Relaxed structures from a DFT study of NH2NH adsorbed on Ru(0001) precovered with 2.5 acac per nm²

They can include metastable forms and reference structures, such as a clean host or a free molecule. Learned potentials proposed many of the starting structures, and made any amorphous part.

A slab (C20H31N2O8Ru100), relaxed in rev-vdW-DF2 with the first 50 atoms held:
161
Lattice="13.5531 0 0 -6.7765 11.7373 0 0 0 25" pbc="T T F"
Ru 0 1.565 6
Ru 2.711 1.565 6
Ru 5.421 1.565 6
Ru 8.132 1.565 6
Ru 10.842 1.565 6
Ru -1.355 3.912 6
Ru 1.355 3.912 6
Ru 4.066 3.912 6
Ru 6.777 3.912 6
Ru 9.487 3.912 6
Ru -2.711 6.26 6
Ru 0 6.26 6
Ru 2.711 6.26 6
Ru 5.421 6.26 6
Ru 8.132 6.26 6
Ru -4.066 8.607 6
Ru -1.355 8.607 6
Ru 1.355 8.607 6
Ru 4.066 8.607 6
Ru 6.776 8.607 6
Ru -5.421 10.955 6
Ru -2.711 10.955 6
Ru 0 10.955 6
Ru 2.711 10.955 6
Ru 5.421 10.955 6
Ru 1.355 0.782 8.138
Ru 4.066 0.782 8.138
Ru 6.777 0.782 8.138
Ru 9.487 0.782 8.138
Ru 12.198 0.782 8.138
Ru 0 3.13 8.138
Ru 2.711 3.13 8.138
Ru 5.421 3.13 8.138
Ru 8.132 3.13 8.138
Ru 10.843 3.13 8.138
Ru -1.355 5.477 8.138
Ru 1.355 5.477 8.138
Ru 4.066 5.477 8.138
Ru 6.777 5.477 8.138
Ru 9.487 5.477 8.138
Ru -2.711 7.825 8.138
Ru 0 7.825 8.138
Ru 2.711 7.825 8.138
Ru 5.421 7.825 8.138
Ru 8.132 7.825 8.138
Ru -4.066 10.172 8.138
Ru -1.355 10.172 8.138
Ru 1.355 10.172 8.138
Ru 4.066 10.172 8.138
Ru 6.777 10.172 8.138
Ru -4.061 8.612 10.24
Ru -0.019 1.561 10.271
Ru 2.721 1.56 10.27
Ru 5.426 1.567 10.284
Ru 8.126 1.559 10.277
Ru 10.855 1.56 10.259
Ru -1.355 3.915 10.269
Ru 1.361 3.929 10.27
Ru 4.06 3.924 10.305
Ru 6.779 3.917 10.284
Ru 9.496 3.901 10.27
Ru -2.708 6.254 10.272
Ru 0.006 6.267 10.286
Ru 2.72 6.262 10.284
Ru 5.413 6.26 10.255
Ru 8.128 6.261 10.272
Ru -1.341 8.601 10.269
Ru 1.356 8.606 10.272
Ru 4.066 8.608 10.264
Ru 6.767 8.608 10.28
Ru -5.436 10.961 10.297
Ru -2.693 10.957 10.277
Ru 0.006 10.959 10.276
Ru 2.708 10.964 10.283
Ru 5.429 10.959 10.286
Ru 1.353 0.82 12.323
Ru 4.069 0.772 12.339
Ru 9.492 0.768 12.311
Ru 0.007 3.131 12.298
Ru 2.682 3.113 12.302
Ru 8.105 3.14 12.301
Ru -1.332 5.499 12.307
Ru 6.775 5.476 12.306
Ru -2.724 7.804 12.344
Ru 0.009 7.807 12.319
Ru 8.221 7.823 12.319
Ru 2.68 7.859 12.318
Ru 1.403 10.149 12.33
Ru -4.06 10.178 12.316
Ru 4.021 10.171 12.31
Ru 6.801 0.778 12.45
Ru 12.168 0.797 12.4
Ru 10.815 3.147 12.432
Ru 5.445 3.168 12.351
Ru 9.483 5.426 12.364
Ru 1.353 5.483 12.384
Ru 4.096 5.525 12.391
Ru 5.458 7.85 12.441
Ru -1.329 10.13 12.351
Ru 6.77 10.157 12.382
O 1.418 2.257 14.002
N -4.009 8.052 13.989
H 4.963 3.462 14.345
N -4.065 9.453 14.346
O 4.228 0.819 14.396
C 10.134 2.602 14.406
C 10.61 4.034 14.42
O 9.665 4.999 14.394
O 1.43 5.058 14.408
C 6.116 7.282 14.432
C 5.676 8.715 14.43
O 6.635 9.675 14.416
O 11.929 1.003 14.534
C 5.445 1.31 14.516
O 4.295 5.72 14.547
O -1.276 10.094 14.479
C 6.615 0.481 14.659
H 9.066 2.577 14.69
H 7.178 7.203 14.709
H -3.965 7.42 14.803
H -4.964 9.665 14.815
C -0.219 10.783 14.76
H -1.287 5.339 14.893
H -3.222 9.76 14.858
H 4.061 10.075 14.88
C 5.506 2.729 15.015
H 7.488 0.951 15.118
C 10.928 1.56 15.066
C 5.296 6.268 15.089
H 1.022 9.056 15.127
H 6.523 3.09 15.21
H 3.668 8.362 15.215
C 1.492 2.228 15.318
H -0.973 3.614 15.254
C -1.741 4.399 15.258
C 4.468 9.115 15.251
H 0.571 0.314 15.525
C 0.871 10.071 15.524
H 1.823 10.617 15.511
H 2.352 0.322 15.632
C 1.569 4.729 15.619
C 1.439 0.864 15.928
H 4.892 2.784 15.935
C 1.602 3.383 16.084
H -2.071 4.579 16.301
H 2.407 6.574 16.301
H 4.783 9.276 16.302
C 10.588 1.18 16.481
H 6.67 5.428 16.497
C 5.657 5.867 16.493
H 9.503 1.028 16.596
C 1.633 5.861 16.618
H 0.672 6.402 16.61
H 0.525 9.981 16.572
H 11.128 0.274 16.783
H 4.941 5.138 16.89
H 1.377 0.907 17.024
H 5.694 6.754 17.145
H 10.863 2.009 17.156
H 1.672 3.241 17.163
H 1.841 5.517 17.64

A slab (C20H31N2O8Ru100), relaxed in rev-vdW-DF2 with the first 50 atoms held:
161
Lattice="13.5531 0 0 -6.7765 11.7373 0 0 0 25" pbc="T T F"
Ru 0 1.565 6
Ru 2.711 1.565 6
Ru 5.421 1.565 6
Ru 8.132 1.565 6
Ru 10.842 1.565 6
Ru -1.355 3.912 6
Ru 1.355 3.912 6
Ru 4.066 3.912 6
Ru 6.777 3.912 6
Ru 9.487 3.912 6
Ru -2.711 6.26 6
Ru 0 6.26 6
Ru 2.711 6.26 6
Ru 5.421 6.26 6
Ru 8.132 6.26 6
Ru -4.066 8.607 6
Ru -1.355 8.607 6
Ru 1.355 8.607 6
Ru 4.066 8.607 6
Ru 6.776 8.607 6
Ru -5.421 10.955 6
Ru -2.711 10.955 6
Ru 0 10.955 6
Ru 2.711 10.955 6
Ru 5.421 10.955 6
Ru 1.355 0.782 8.138
Ru 4.066 0.782 8.138
Ru 6.777 0.782 8.138
Ru 9.487 0.782 8.138
Ru 12.198 0.782 8.138
Ru 0 3.13 8.138
Ru 2.711 3.13 8.138
Ru 5.421 3.13 8.138
Ru 8.132 3.13 8.138
Ru 10.843 3.13 8.138
Ru -1.355 5.477 8.138
Ru 1.355 5.477 8.138
Ru 4.066 5.477 8.138
Ru 6.777 5.477 8.138
Ru 9.487 5.477 8.138
Ru -2.711 7.825 8.138
Ru 0 7.825 8.138
Ru 2.711 7.825 8.138
Ru 5.421 7.825 8.138
Ru 8.132 7.825 8.138
Ru -4.066 10.172 8.138
Ru -1.355 10.172 8.138
Ru 1.355 10.172 8.138
Ru 4.066 10.172 8.138
Ru 6.777 10.172 8.138
Ru -4.068 8.603 10.248
Ru -0.005 1.565 10.259
Ru 2.725 1.559 10.263
Ru 5.428 1.566 10.279
Ru 8.125 1.566 10.304
Ru 10.854 1.563 10.255
Ru -1.353 3.912 10.277
Ru 1.367 3.926 10.27
Ru 4.066 3.917 10.299
Ru 6.777 3.908 10.271
Ru 9.507 3.902 10.257
Ru -2.709 6.255 10.28
Ru 0.006 6.265 10.282
Ru 2.715 6.266 10.296
Ru 5.412 6.273 10.28
Ru 8.132 6.269 10.27
Ru -1.352 8.594 10.276
Ru 1.354 8.607 10.274
Ru 4.065 8.61 10.28
Ru 6.773 8.605 10.284
Ru 5.432 10.948 10.269
Ru -5.433 10.96 10.272
Ru -2.698 10.957 10.275
Ru 0.009 10.962 10.278
Ru 2.703 10.963 10.277
Ru 1.356 0.793 12.322
Ru 4.085 0.762 12.34
Ru 9.516 0.783 12.333
Ru 0.014 3.128 12.3
Ru 2.699 3.103 12.301
Ru 5.451 3.155 12.331
Ru 8.141 3.188 12.33
Ru 9.462 5.415 12.338
Ru -1.347 5.502 12.313
Ru 6.774 5.501 12.287
Ru -0.03 7.802 12.322
Ru -1.33 10.13 12.33
Ru -4.076 10.18 12.316
Ru 1.38 10.178 12.311
Ru 4.069 10.2 12.33
Ru 6.791 10.192 12.309
Ru 12.211 0.759 12.377
Ru 1.341 5.462 12.368
Ru 4.083 5.468 12.368
Ru -2.734 7.789 12.363
Ru 2.705 7.84 12.361
Ru 8.188 7.834 12.381
Ru 6.804 0.76 12.484
Ru 10.884 3.129 12.455
Ru 5.462 7.851 12.453
O 1.402 2.297 13.999
N -4.022 8.088 14.025
O 8.856 4.194 14.156
H 9.383 1.631 14.304
O 4.38 0.7 14.364
C 5.634 1.17 14.429
C 10.333 2.253 14.35
H 5.103 3.307 14.411
C 10.118 3.689 14.415
O 1.315 5.161 14.401
O 3.057 7.911 14.394
C 4.3 8.392 14.426
N -3.961 9.498 14.363
O 12.236 0.856 14.498
O 4.371 5.406 14.508
O -1.109 9.929 14.459
H 3.788 10.533 14.473
C 5.458 7.521 14.637
C 6.772 0.3 14.688
H -3.058 9.753 14.797
H -4.012 7.496 14.865
H -4.761 9.788 14.939
C -0.142 10.632 14.931
C 5.72 2.566 14.988
H -2.596 5.592 14.979
C 5.245 6.158 15.037
C 4.408 9.778 15.027
C 11.393 1.571 15.103
H 6.748 2.934 15.091
H 6.309 8.011 15.118
H 5.439 10.146 15.09
H 7.617 0.774 15.193
C 1.505 2.309 15.313
H 1.372 9.15 15.302
H -1.577 4.207 15.419
C -2.618 4.554 15.351
H 0.822 0.312 15.57
H 2.597 0.528 15.64
C 1.44 4.821 15.609
H 7.027 5.216 15.745
C 0.809 9.926 15.854
C 1.63 0.959 15.95
H 5.212 2.57 15.973
H 3.953 9.739 16.037
C 1.516 3.473 16.069
C 6.082 5.61 16.165
H 2.23 6.68 16.282
H 1.519 10.615 16.33
H 10.486 4.552 16.363
C 11.482 1.641 16.602
C 1.476 5.949 16.611
H 0.503 6.47 16.595
H 0.223 9.406 16.63
H 5.558 4.785 16.662
H -1.239 2.304 16.895
H 6.336 6.392 16.893
H 11.705 0.641 17.005
H 1.584 1.015 17.046
H 10.557 2.029 17.047
H 1.614 3.34 17.148
H 1.684 5.606 17.633

A slab (C20H31N2O8Ru100), relaxed in rev-vdW-DF2 with the first 50 atoms held:
161
Lattice="13.5531 0 0 -6.7765 11.7373 0 0 0 25" pbc="T T F"
Ru 0 1.565 6
Ru 2.711 1.565 6
Ru 5.421 1.565 6
Ru 8.132 1.565 6
Ru 10.842 1.565 6
Ru -1.355 3.912 6
Ru 1.355 3.912 6
Ru 4.066 3.912 6
Ru 6.777 3.912 6
Ru 9.487 3.912 6
Ru -2.711 6.26 6
Ru 0 6.26 6
Ru 2.711 6.26 6
Ru 5.421 6.26 6
Ru 8.132 6.26 6
Ru -4.066 8.607 6
Ru -1.355 8.607 6
Ru 1.355 8.607 6
Ru 4.066 8.607 6
Ru 6.776 8.607 6
Ru -5.421 10.955 6
Ru -2.711 10.955 6
Ru 0 10.955 6
Ru 2.711 10.955 6
Ru 5.421 10.955 6
Ru 1.355 0.782 8.138
Ru 4.066 0.782 8.138
Ru 6.777 0.782 8.138
Ru 9.487 0.782 8.138
Ru 12.198 0.782 8.138
Ru 0 3.13 8.138
Ru 2.711 3.13 8.138
Ru 5.421 3.13 8.138
Ru 8.132 3.13 8.138
Ru 10.843 3.13 8.138
Ru -1.355 5.477 8.138
Ru 1.355 5.477 8.138
Ru 4.066 5.477 8.138
Ru 6.777 5.477 8.138
Ru 9.487 5.477 8.138
Ru -2.711 7.825 8.138
Ru 0 7.825 8.138
Ru 2.711 7.825 8.138
Ru 5.421 7.825 8.138
Ru 8.132 7.825 8.138
Ru -4.066 10.172 8.138
Ru -1.355 10.172 8.138
Ru 1.355 10.172 8.138
Ru 4.066 10.172 8.138
Ru 6.777 10.172 8.138
Ru -4.07 8.606 10.247
Ru -0.015 1.562 10.272
Ru 2.722 1.559 10.264
Ru 5.426 1.564 10.277
Ru 8.127 1.559 10.274
Ru 10.854 1.561 10.255
Ru -1.353 3.911 10.27
Ru 1.366 3.928 10.273
Ru 4.067 3.916 10.297
Ru 6.779 3.914 10.271
Ru 9.497 3.903 10.269
Ru -2.712 6.253 10.273
Ru 0.01 6.266 10.287
Ru 2.717 6.264 10.297
Ru 5.416 6.271 10.282
Ru 8.131 6.268 10.275
Ru -1.348 8.593 10.268
Ru 1.356 8.605 10.273
Ru 4.066 8.61 10.282
Ru 6.772 8.61 10.286
Ru -5.433 10.958 10.28
Ru -2.701 10.959 10.279
Ru 0.004 10.959 10.272
Ru 2.703 10.966 10.276
Ru 5.433 10.959 10.287
Ru 1.349 0.792 12.332
Ru 4.088 0.762 12.349
Ru 9.494 0.779 12.308
Ru 0.019 3.128 12.298
Ru 2.699 3.1 12.302
Ru 8.098 3.14 12.299
Ru 5.456 3.151 12.323
Ru -1.33 5.494 12.307
Ru 6.795 5.469 12.3
Ru -2.733 7.798 12.341
Ru -0.024 7.804 12.317
Ru -1.334 10.124 12.326
Ru -4.076 10.175 12.33
Ru 1.37 10.179 12.308
Ru 4.068 10.212 12.342
Ru 6.791 10.207 12.322
Ru 12.192 0.795 12.4
Ru 10.818 3.151 12.434
Ru 9.478 5.423 12.367
Ru 1.353 5.461 12.379
Ru 4.102 5.465 12.372
Ru 2.706 7.84 12.362
Ru 5.47 7.845 12.436
Ru 8.188 7.832 12.376
Ru 6.805 0.776 12.493
O 1.438 2.289 13.993
N -4.008 8.042 14.004
O 4.421 0.691 14.368
C 5.682 1.143 14.449
C 10.191 2.626 14.432
C 10.629 4.065 14.419
O 9.66 5.008 14.401
O 1.44 5.137 14.414
O 3.046 7.917 14.398
C 4.278 8.417 14.423
N -3.955 9.441 14.376
O -1.115 9.903 14.45
H 3.759 10.573 14.373
O 4.439 5.419 14.505
O 12.014 1.063 14.556
H 5.153 3.264 14.59
C 5.452 7.577 14.637
C 6.815 0.243 14.669
H 9.131 2.568 14.733
H -1.285 5.419 14.836
H -3.958 7.396 14.806
H -3.053 9.688 14.816
C -0.143 10.584 14.938
C 5.317 6.194 15
H -4.754 9.71 14.962
C 4.369 9.825 14.964
C 11.03 1.631 15.105
C 5.774 2.499 15.108
H 6.299 8.09 15.1
H 5.395 10.199 15.059
H 7.675 0.697 15.169
H 6.805 2.868 15.192
H -0.926 3.708 15.224
C -1.713 4.474 15.224
C 1.575 2.28 15.305
H 1.37 9.12 15.357
H 7.184 5.303 15.539
H 0.725 0.35 15.56
H 2.514 0.406 15.588
C 1.636 4.786 15.611
C 1.597 0.918 15.926
C 0.757 9.864 15.9
C 6.259 5.648 16.042
H 3.867 9.833 15.952
H 5.323 2.416 16.118
C 1.693 3.434 16.062
H 2.421 6.668 16.226
H -2.028 4.671 16.27
H 1.423 10.547 16.445
C 10.737 1.307 16.545
H 5.805 4.79 16.553
C 1.746 5.899 16.625
H 0.133 9.305 16.616
H 9.692 0.971 16.654
H 0.755 6.37 16.746
H 6.547 6.418 16.771
H 11.413 0.529 16.919
H 1.584 0.965 17.023
H 1.822 3.291 17.135
H 10.839 2.216 17.162
H 2.09 5.543 17.605

A slab (C20H31N2O8Ru100), relaxed in rev-vdW-DF2 with the first 50 atoms held:
161
Lattice="13.5531 0 0 -6.7765 11.7373 0 0 0 25" pbc="T T F"
Ru 0 1.565 6
Ru 2.711 1.565 6
Ru 5.421 1.565 6
Ru 8.132 1.565 6
Ru 10.842 1.565 6
Ru -1.355 3.912 6
Ru 1.355 3.912 6
Ru 4.066 3.912 6
Ru 6.777 3.912 6
Ru 9.487 3.912 6
Ru -2.711 6.26 6
Ru 0 6.26 6
Ru 2.711 6.26 6
Ru 5.421 6.26 6
Ru 8.132 6.26 6
Ru -4.066 8.607 6
Ru -1.355 8.607 6
Ru 1.355 8.607 6
Ru 4.066 8.607 6
Ru 6.776 8.607 6
Ru -5.421 10.955 6
Ru -2.711 10.955 6
Ru 0 10.955 6
Ru 2.711 10.955 6
Ru 5.421 10.955 6
Ru 1.355 0.782 8.138
Ru 4.066 0.782 8.138
Ru 6.777 0.782 8.138
Ru 9.487 0.782 8.138
Ru 12.198 0.782 8.138
Ru 0 3.13 8.138
Ru 2.711 3.13 8.138
Ru 5.421 3.13 8.138
Ru 8.132 3.13 8.138
Ru 10.843 3.13 8.138
Ru -1.355 5.477 8.138
Ru 1.355 5.477 8.138
Ru 4.066 5.477 8.138
Ru 6.777 5.477 8.138
Ru 9.487 5.477 8.138
Ru -2.711 7.825 8.138
Ru 0 7.825 8.138
Ru 2.711 7.825 8.138
Ru 5.421 7.825 8.138
Ru 8.132 7.825 8.138
Ru -4.066 10.172 8.138
Ru -1.355 10.172 8.138
Ru 1.355 10.172 8.138
Ru 4.066 10.172 8.138
Ru 6.777 10.172 8.138
Ru -4.07 8.606 10.247
Ru -0.015 1.562 10.272
Ru 2.722 1.559 10.264
Ru 5.426 1.564 10.276
Ru 8.127 1.559 10.274
Ru 10.854 1.561 10.255
Ru -1.353 3.911 10.27
Ru 1.366 3.928 10.273
Ru 4.067 3.916 10.298
Ru 6.779 3.914 10.271
Ru 9.497 3.903 10.269
Ru -2.711 6.253 10.273
Ru 0.01 6.266 10.286
Ru 2.717 6.264 10.297
Ru 5.416 6.271 10.282
Ru 8.131 6.268 10.275
Ru -1.348 8.593 10.268
Ru 1.356 8.605 10.273
Ru 4.066 8.61 10.284
Ru 6.773 8.61 10.285
Ru -5.433 10.959 10.28
Ru -2.701 10.959 10.278
Ru 0.004 10.959 10.272
Ru 2.703 10.966 10.276
Ru 5.433 10.959 10.287
Ru 1.349 0.792 12.332
Ru 4.088 0.762 12.348
Ru 9.493 0.78 12.307
Ru 0.019 3.128 12.298
Ru 2.699 3.1 12.302
Ru 8.099 3.14 12.299
Ru 5.456 3.151 12.324
Ru -1.33 5.494 12.307
Ru 6.796 5.469 12.3
Ru -2.733 7.798 12.341
Ru -0.024 7.804 12.317
Ru -1.334 10.125 12.326
Ru -4.076 10.175 12.33
Ru 1.37 10.179 12.308
Ru 4.067 10.212 12.344
Ru 6.792 10.207 12.322
Ru 12.192 0.796 12.4
Ru 10.817 3.15 12.435
Ru 9.478 5.423 12.367
Ru 1.353 5.462 12.378
Ru 4.102 5.467 12.372
Ru 2.705 7.84 12.362
Ru 5.47 7.844 12.432
Ru 8.188 7.832 12.376
Ru 6.805 0.776 12.493
O 1.438 2.29 13.993
N -4.008 8.042 14.004
O 4.415 0.693 14.367
C 5.676 1.148 14.447
C 10.197 2.628 14.435
C 10.629 4.068 14.419
O 9.657 5.008 14.401
O 1.438 5.139 14.413
O 3.034 7.92 14.402
C 4.262 8.425 14.429
N -3.954 9.441 14.375
H 3.74 10.581 14.364
O 4.442 5.43 14.504
O -1.117 9.908 14.45
O 12.02 1.065 14.555
H 5.151 3.272 14.57
C 5.44 7.595 14.638
C 6.809 0.25 14.671
H 9.137 2.566 14.736
H -1.286 5.429 14.822
H -3.958 7.396 14.806
H -3.052 9.689 14.816
C -0.147 10.591 14.94
C 5.326 6.208 14.986
H -4.754 9.71 14.962
C 4.349 9.837 14.962
C 11.04 1.637 15.108
C 5.766 2.507 15.097
H 6.288 8.113 15.095
H 5.373 10.213 15.06
H 7.669 0.706 15.171
H 6.797 2.874 15.187
H -0.922 3.72 15.217
C -1.71 4.485 15.217
C 1.575 2.282 15.306
H 1.357 9.119 15.361
H 7.202 5.296 15.475
H 0.73 0.351 15.563
H 2.52 0.411 15.588
C 1.63 4.789 15.611
C 1.602 0.921 15.927
C 0.753 9.871 15.903
H 3.841 9.85 15.946
C 6.296 5.657 16.001
H 5.306 2.435 16.104
C 1.689 3.438 16.062
H 2.417 6.669 16.23
H -2.022 4.687 16.262
H 1.426 10.554 16.439
H 5.847 4.808 16.531
C 10.756 1.319 16.552
C 1.734 5.902 16.624
H 0.129 9.323 16.626
H 9.714 0.976 16.666
H 0.744 6.379 16.732
H 6.612 6.426 16.718
H 11.439 0.548 16.927
H 1.589 0.969 17.024
H 1.817 3.295 17.136
H 10.854 2.232 17.163
H 2.066 5.548 17.609
